Relaxed surfaces of AgInW2O8 (P2/c)

Miller indices refer to the conventional cell with roughly a = 10.4 Å, b = 5.8 Å, c = 5.0 Å, beta = 91.2°. A slab's termination, or an adsorbate's site, needn't be the most stable one. Unless it was free, the lattice is the bulk crystal's, which may come from another functional.

A (010) slab (4 Ag, 4 In, 32 O and 8 W atoms), relaxed in r2SCAN:
48
Lattice="5.0388 0 0 0.1522 10.2694 0 0 0 24.979" pbc="T T F"
O 4.824 1.313 7.403
O 3.216 3.618 7.4
O 4.494 6.651 7.4
O 2.886 8.957 7.403
Ag 1.336 5.135 7.722
In 1.26 0 8.147
W 3.978 2.505 8.487
W 3.732 7.764 8.487
O 2.482 1.376 8.986
O 0.189 8.893 8.986
O 0.452 3.449 9.076
O 2.22 6.82 9.076
O 4.979 1.305 10.144
O 2.731 8.964 10.144
O 2.982 3.388 10.156
O 4.728 6.882 10.156
W 1.419 2.518 10.642
W 1.252 7.751 10.642
In 3.779 0 11.35
Ag 3.855 5.135 11.394
O 2.082 1.202 11.792
O 0.722 3.623 11.771
O 1.95 6.646 11.771
O 0.589 9.068 11.792
O 4.602 1.202 13.187
O 3.241 3.623 13.208
O 4.469 6.646 13.208
O 3.109 9.068 13.187
In 1.26 0 13.629
Ag 1.336 5.135 13.585
W 3.939 2.518 14.336
W 3.772 7.751 14.336
O 2.46 1.305 14.835
O 0.463 3.388 14.823
O 2.209 6.882 14.823
O 0.212 8.964 14.835
O 2.971 3.449 15.903
O 4.739 6.82 15.903
O 5.002 1.376 15.993
O 2.709 8.893 15.993
W 1.459 2.505 16.492
W 1.213 7.764 16.492
In 3.779 0 16.832
Ag 3.855 5.135 17.257
O 2.305 1.313 17.576
O 0.697 3.618 17.579
O 1.975 6.651 17.579
O 0.367 8.957 17.576

A (010) slab with CO added as an adsorbate (8 Ag, 1 C, 8 In, 65 O and 16 W atoms), relaxed in r2SCAN with the first 48 atoms held:
98
Lattice="10.0777 0 0 0.1522 10.2694 0 0 0 24.979" pbc="T T F"
O 3.216 3.618 6.15
O 8.255 3.618 6.15
O 4.494 6.651 6.15
O 9.533 6.651 6.15
O 4.824 1.313 6.153
O 9.863 1.313 6.153
O 2.886 8.957 6.153
O 7.925 8.957 6.153
Ag 1.336 5.135 6.472
Ag 6.375 5.135 6.472
In 1.26 0 6.897
In 6.299 0 6.897
W 3.978 2.505 7.237
W 9.017 2.505 7.237
W 3.732 7.764 7.237
W 8.771 7.764 7.237
O 2.482 1.376 7.736
O 7.521 1.376 7.736
O 0.189 8.893 7.736
O 5.228 8.893 7.736
O 0.452 3.449 7.826
O 5.49 3.449 7.826
O 2.22 6.82 7.826
O 7.259 6.82 7.826
O 4.979 1.305 8.894
O 10.018 1.305 8.894
O 2.982 3.388 8.906
O 8.021 3.388 8.906
O 4.728 6.882 8.906
O 9.767 6.882 8.906
O 2.731 8.964 8.894
O 7.77 8.964 8.894
W 1.419 2.518 9.392
W 6.458 2.518 9.392
W 1.252 7.751 9.392
W 6.291 7.751 9.392
In 3.779 0 10.1
In 8.818 0 10.1
Ag 3.855 5.135 10.144
Ag 8.894 5.135 10.144
O 2.082 1.202 10.542
O 7.121 1.202 10.542
O 0.722 3.623 10.521
O 5.76 3.623 10.521
O 1.95 6.646 10.521
O 6.989 6.646 10.521
O 0.589 9.068 10.542
O 5.628 9.068 10.542
O 4.619 1.197 11.947
O 9.657 1.214 11.918
O 8.285 3.628 11.947
O 8.13 9.058 11.92
O 3.268 3.621 11.953
O 4.437 6.641 11.974
O 9.503 6.645 11.954
O 3.087 9.061 11.953
Ag 1.355 5.15 12.313
Ag 6.361 5.13 12.311
In 1.257 0.013 12.39
In 6.453 10.257 12.395
W 3.969 2.528 13.091
W 9.013 2.538 13.073
W 3.736 7.742 13.104
W 8.779 7.738 13.078
O 0.498 3.411 13.543
O 2.492 1.317 13.592
O 7.556 1.273 13.587
O 5.538 3.384 13.579
O 2.174 6.885 13.605
O 7.216 6.867 13.553
O 5.216 8.949 13.601
O 0.157 9.003 13.584
O 8.057 3.434 14.638
O 3.01 3.485 14.649
O 9.729 6.851 14.649
O 10.093 1.4 14.715
O 4.706 6.78 14.673
O 7.693 8.885 14.714
O 5.03 1.377 14.753
O 2.684 8.899 14.765
W 1.493 2.532 15.231
W 6.546 2.487 15.241
W 6.226 7.746 15.241
W 1.157 7.806 15.256
In 8.809 0.015 15.453
In 3.784 0.004 15.563
Ag 8.899 5.137 16.016
Ag 3.889 5.155 16.114
O 2.339 1.35 16.323
O 7.38 1.286 16.314
O 0.717 3.643 16.311
O 7.015 6.644 16.32
O 5.381 8.932 16.329
O 0.317 9.018 16.311
O 5.872 3.596 16.371
O 1.815 6.716 16.412
C 3.489 4.954 18.157
O 3.09 4.821 19.201

A (010) slab with CO added as an adsorbate (8 Ag, 1 C, 8 In, 65 O and 16 W atoms), relaxed in r2SCAN with the first 48 atoms held:
98
Lattice="10.0777 0 0 0.1522 10.2694 0 0 0 24.979" pbc="T T F"
O 3.216 3.618 6.15
O 8.255 3.618 6.15
O 4.494 6.651 6.15
O 9.533 6.651 6.15
O 4.824 1.313 6.153
O 9.863 1.313 6.153
O 2.886 8.957 6.153
O 7.925 8.957 6.153
Ag 1.336 5.135 6.472
Ag 6.375 5.135 6.472
In 1.26 0 6.897
In 6.299 0 6.897
W 3.978 2.505 7.237
W 9.017 2.505 7.237
W 3.732 7.764 7.237
W 8.771 7.764 7.237
O 2.482 1.376 7.736
O 7.521 1.376 7.736
O 0.189 8.893 7.736
O 5.228 8.893 7.736
O 0.452 3.449 7.826
O 5.49 3.449 7.826
O 2.22 6.82 7.826
O 7.259 6.82 7.826
O 4.979 1.305 8.894
O 10.018 1.305 8.894
O 2.982 3.388 8.906
O 8.021 3.388 8.906
O 4.728 6.882 8.906
O 9.767 6.882 8.906
O 2.731 8.964 8.894
O 7.77 8.964 8.894
W 1.419 2.518 9.392
W 6.458 2.518 9.392
W 1.252 7.751 9.392
W 6.291 7.751 9.392
In 3.779 0 10.1
In 8.818 0 10.1
Ag 3.855 5.135 10.144
Ag 8.894 5.135 10.144
O 2.082 1.202 10.542
O 7.121 1.202 10.542
O 0.722 3.623 10.521
O 5.76 3.623 10.521
O 1.95 6.646 10.521
O 6.989 6.646 10.521
O 0.589 9.068 10.542
O 5.628 9.068 10.542
O 4.593 1.185 11.941
O 9.624 1.219 11.932
O 8.169 9.06 11.94
O 3.248 3.621 11.961
O 8.246 3.634 11.965
O 9.548 6.646 11.956
O 4.456 6.656 11.955
O 3.118 9.088 11.954
Ag 6.341 5.127 12.338
In 1.248 0.01 12.362
Ag 1.367 5.148 12.351
In 6.459 10.257 12.369
W 3.913 2.491 13.086
W 8.952 2.525 13.086
W 8.844 7.744 13.089
W 3.798 7.776 13.093
O 7.481 1.292 13.584
O 2.394 1.352 13.554
O 0.424 3.419 13.566
O 5.48 3.363 13.591
O 7.294 6.845 13.556
O 2.231 6.921 13.602
O 5.314 8.914 13.566
O 0.237 8.985 13.589
O 4.765 6.786 14.642
O 4.956 1.335 14.738
O 9.998 1.408 14.735
O 7.967 3.434 14.667
O 2.957 3.452 14.659
O 9.822 6.844 14.659
O 7.777 8.855 14.741
O 2.774 8.927 14.799
W 1.429 2.526 15.225
W 6.455 2.483 15.234
W 6.286 7.71 15.223
W 1.25 7.804 15.256
In 8.807 0.002 15.56
In 3.809 0.009 15.777
Ag 3.824 5.144 15.986
Ag 8.92 5.132 15.985
O 2.231 1.321 16.319
O 7.29 1.267 16.316
O 0.674 3.65 16.313
O 7.052 6.583 16.299
O 5.457 8.884 16.333
O 0.382 8.997 16.325
O 5.678 3.551 16.359
O 1.991 6.695 16.365
C 4.615 0.868 18.048
O 5.008 1.226 19.035

A (010) slab (8 Ag, 8 In, 64 O and 16 W atoms), relaxed in HSE06+D4 with the first 48 atoms held:
96
Lattice="10.0777 0 0 0.1522 10.2694 0 0 0 24.979" pbc="T T F"
O 3.216 3.618 6.15
O 8.255 3.618 6.15
O 4.494 6.651 6.15
O 9.533 6.651 6.15
O 4.824 1.313 6.153
O 9.863 1.313 6.153
O 2.886 8.957 6.153
O 7.925 8.957 6.153
Ag 1.336 5.135 6.472
Ag 6.375 5.135 6.472
In 1.26 0 6.897
In 6.299 0 6.897
W 3.978 2.505 7.237
W 9.017 2.505 7.237
W 3.732 7.764 7.237
W 8.771 7.764 7.237
O 2.482 1.376 7.736
O 7.521 1.376 7.736
O 0.189 8.893 7.736
O 5.228 8.893 7.736
O 0.452 3.449 7.826
O 5.49 3.449 7.826
O 2.22 6.82 7.826
O 7.259 6.82 7.826
O 4.979 1.305 8.894
O 10.018 1.305 8.894
O 2.982 3.388 8.906
O 8.021 3.388 8.906
O 4.728 6.882 8.906
O 9.767 6.882 8.906
O 2.731 8.964 8.894
O 7.77 8.964 8.894
W 1.419 2.518 9.392
W 6.458 2.518 9.392
W 1.252 7.751 9.392
W 6.291 7.751 9.392
In 3.779 0 10.1
In 8.818 0 10.1
Ag 3.855 5.135 10.144
Ag 8.894 5.135 10.144
O 2.082 1.202 10.542
O 7.121 1.202 10.542
O 0.722 3.623 10.521
O 5.76 3.623 10.521
O 1.95 6.646 10.521
O 6.989 6.646 10.521
O 0.589 9.068 10.542
O 5.628 9.068 10.542
O 4.603 1.189 11.928
O 9.642 1.189 11.928
O 3.108 9.081 11.928
O 8.146 9.081 11.928
O 3.257 3.593 11.951
O 8.296 3.593 11.951
O 4.453 6.676 11.951
O 9.492 6.676 11.951
In 1.26 0 12.357
In 6.299 0 12.357
Ag 1.336 5.135 12.365
Ag 6.375 5.135 12.365
W 3.943 2.498 13.071
W 8.982 2.498 13.071
W 3.768 7.772 13.071
W 8.807 7.772 13.071
O 2.456 1.299 13.553
O 7.495 1.299 13.553
O 0.46 3.36 13.554
O 5.499 3.36 13.554
O 2.212 6.91 13.554
O 7.251 6.91 13.554
O 0.216 8.971 13.553
O 5.254 8.971 13.553
O 2.973 3.422 14.625
O 8.011 3.422 14.625
O 4.738 6.847 14.625
O 9.777 6.847 14.625
O 4.999 1.362 14.717
O 10.038 1.362 14.717
O 2.711 8.908 14.717
O 7.75 8.908 14.717
W 1.464 2.481 15.202
W 6.503 2.481 15.202
W 1.208 7.789 15.202
W 6.247 7.789 15.202
In 3.779 0 15.56
In 8.818 0 15.56
Ag 3.855 5.135 15.96
Ag 8.894 5.135 15.96
O 2.303 1.294 16.283
O 7.342 1.294 16.283
O 0.726 3.582 16.295
O 5.764 3.582 16.295
O 1.946 6.687 16.295
O 6.985 6.687 16.295
O 0.369 8.976 16.283
O 5.408 8.976 16.283

A (010) slab with CO added as an adsorbate (8 Ag, 1 C, 8 In, 65 O and 16 W atoms), relaxed in HSE06+D4 with the first 48 atoms held:
98
Lattice="10.0777 0 0 0.1522 10.2694 0 0 0 24.979" pbc="T T F"
O 3.216 3.618 6.15
O 8.255 3.618 6.15
O 4.494 6.651 6.15
O 9.533 6.651 6.15
O 4.824 1.313 6.153
O 9.863 1.313 6.153
O 2.886 8.957 6.153
O 7.925 8.957 6.153
Ag 1.336 5.135 6.472
Ag 6.375 5.135 6.472
In 1.26 0 6.897
In 6.299 0 6.897
W 3.978 2.505 7.237
W 9.017 2.505 7.237
W 3.732 7.764 7.237
W 8.771 7.764 7.237
O 2.482 1.376 7.736
O 7.521 1.376 7.736
O 0.189 8.893 7.736
O 5.228 8.893 7.736
O 0.452 3.449 7.826
O 5.49 3.449 7.826
O 2.22 6.82 7.826
O 7.259 6.82 7.826
O 4.979 1.305 8.894
O 10.018 1.305 8.894
O 2.982 3.388 8.906
O 8.021 3.388 8.906
O 4.728 6.882 8.906
O 9.767 6.882 8.906
O 2.731 8.964 8.894
O 7.77 8.964 8.894
W 1.419 2.518 9.392
W 6.458 2.518 9.392
W 1.252 7.751 9.392
W 6.291 7.751 9.392
In 3.779 0 10.1
In 8.818 0 10.1
Ag 3.855 5.135 10.144
Ag 8.894 5.135 10.144
O 2.082 1.202 10.542
O 7.121 1.202 10.542
O 0.722 3.623 10.521
O 5.76 3.623 10.521
O 1.95 6.646 10.521
O 6.989 6.646 10.521
O 0.589 9.068 10.542
O 5.628 9.068 10.542
O 4.614 1.182 11.935
O 9.651 1.199 11.912
O 3.277 3.59 11.941
O 8.295 3.597 11.942
O 9.493 6.675 11.948
O 3.093 9.077 11.94
O 8.136 9.074 11.913
O 4.429 6.672 11.961
In 1.257 0.01 12.358
Ag 1.353 5.149 12.364
Ag 6.362 5.131 12.363
In 6.453 10.26 12.363
W 3.96 2.503 13.071
W 9.003 2.513 13.058
W 3.747 7.767 13.084
W 8.789 7.763 13.063
O 0.481 3.379 13.529
O 7.233 6.898 13.538
O 2.47 1.312 13.553
O 7.532 1.275 13.554
O 5.521 3.356 13.559
O 2.191 6.914 13.584
O 0.181 9 13.551
O 5.238 8.955 13.561
O 2.998 3.45 14.613
O 8.043 3.409 14.612
O 4.719 6.816 14.635
O 9.744 6.875 14.622
O 5.013 1.361 14.724
O 10.072 1.384 14.696
O 2.701 8.915 14.735
O 7.715 8.901 14.694
W 1.487 2.5 15.188
W 6.533 2.462 15.198
W 1.171 7.829 15.212
W 6.233 7.778 15.198
In 8.81 0.014 15.471
In 3.784 0.004 15.563
Ag 8.902 5.136 15.943
Ag 3.899 5.151 16.023
O 2.33 1.326 16.28
O 7.362 1.269 16.275
O 0.744 3.604 16.276
O 5.869 3.558 16.329
O 6.988 6.682 16.284
O 0.336 9.033 16.271
O 5.392 8.956 16.286
O 1.818 6.751 16.367
C 3.475 4.952 18.102
O 3.117 4.836 19.157
